Relaxed crystal structures

Cu2Mg(PO4)2 (P1), relaxed in r2SCAN:
{"group": "P1", "cell": {"a": 4.838, "b": 5.284, "c": 6.295, "alpha": 71.94, "beta": 87.12, "gamma": 68.82}, "sites": [["Cu", "1a", 0, 0, 0], ["Cu", "1a", 0.2766, 0.2212, 0.3137], ["Mg", "1a", 0.7148, 0.7504, 0.6891], ["P", "1a", 0.3576, 0.3538, 0.7727], ["P", "1a", 0.638, 0.6534, 0.2191], ["O", "1a", 0.8476, 0.3521, 0.3401], ["O", "1a", 0.1494, 0.655, 0.6576], ["O", "1a", 0.3306, 0.6509, 0.1664], ["O", "1a", 0.667, 0.3564, 0.8241], ["O", "1a", 0.2323, 0.226, -0.0009], ["O", "1a", 0.7639, 0.7795, 0.9961], ["O", "1a", 0.3874, 0.1518, 0.6318], ["O", "1a", 0.611, 0.8509, 0.363]]}

Cu8(AsPO7)(P2O7)3 (P1), relaxed in r2SCAN:
{"group": "P1", "cell": {"a": 7.084, "b": 8.124, "c": 9.308, "alpha": 90.24, "beta": 110.99, "gamma": 89.7}, "sites": [["Cu", "1a", 0.98, 0.313, 0.508], ["Cu", "1a", 0.0354, 0.316, 0.9912], ["Cu", "1a", 0.0323, 0.6865, 0.4906], ["Cu", "1a", 0.9805, 0.6826, 0.0125], ["Cu", "1a", 0.4868, 0.8106, 0.5171], ["Cu", "1a", 0.5296, 0.8132, 0.9929], ["Cu", "1a", 0.54, 0.1868, 0.4982], ["Cu", "1a", 0.4829, 0.188, 0.0067], ["As", "1a", 0.2067, 0.0092, 0.205], ["P", "1a", 0.8098, 0.0127, 0.2926], ["P", "1a", 0.8214, 0.9855, 0.7983], ["P", "1a", 0.1977, 0.9864, 0.7078], ["P", "1a", 0.699, 0.5105, 0.207], ["P", "1a", 0.3176, 0.5107, 0.2952], ["P", "1a", 0.3171, 0.4877, 0.7894], ["P", "1a", 0.7005, 0.4853, 0.7095], ["O", "1a", 0.9929, 0.0678, 0.2433], ["O", "1a", 0.0099, 0.9328, 0.7531], ["O", "1a", 0.5065, 0.5575, 0.2491], ["O", "1a", 0.5052, 0.4327, 0.7442], ["O", "1a", 0.3923, 0.9994, 0.3799], ["O", "1a", 0.6257, 1, 0.1394], ["O", "1a", 0.6403, -0.0025, 0.6444], ["O", "1a", 0.3796, -0.0013, 0.8617], ["O", "1a", 0.8782, 0.5006, 0.363], ["O", "1a", 0.1352, 0.4996, 0.1412], ["O", "1a", 0.1359, 0.4988, 0.6348], ["O", "1a", 0.8746, 0.4963, 0.8671], ["O", "1a", 0.2445, 0.1704, 0.1088], ["O", "1a", 0.7795, 0.1573, 0.3868], ["O", "1a", 0.7896, 0.8429, 0.8924], ["O", "1a", 0.2287, 0.8428, 0.6131], ["O", "1a", 0.7283, 0.6567, 0.1156], ["O", "1a", 0.288, 0.6581, 0.3868], ["O", "1a", 0.2865, 0.3454, 0.8838], ["O", "1a", 0.7374, 0.3416, 0.6178], ["O", "1a", 0.1894, 0.8363, 0.1073], ["O", "1a", 0.8469, 0.8524, 0.3775], ["O", "1a", 0.855, 0.146, 0.8836], ["O", "1a", 0.162, 0.147, 0.6236], ["O", "1a", 0.672, 0.3508, 0.1208], ["O", "1a", 0.3501, 0.3516, 0.3821], ["O", "1a", 0.3518, 0.6491, 0.8724], ["O", "1a", 0.6723, 0.6462, 0.6263]]}

Cu2(PO4)Cl (P21/c), relaxed in r2SCAN:
{"group": "P2_1/c", "cell": {"a": 6.156, "b": 8.612, "c": 10.006, "beta": 125.6}, "sites": [["Cu", "4e", 0.1397, 0.1226, 0.1388], ["Cu", "4e", 0.2833, 0.5157, 0.0178], ["P", "4e", 0.2635, 0.7312, 0.7574], ["O", "4e", 0.0594, 0.6666, 0.2535], ["O", "4e", 0.1287, 0.6029, 0.6207], ["O", "4e", 0.4314, 0.6347, 0.9228], ["O", "4e", 0.4519, 0.6683, 0.2396], ["Cl", "4e", 0.1325, 0.1202, 0.639]]}
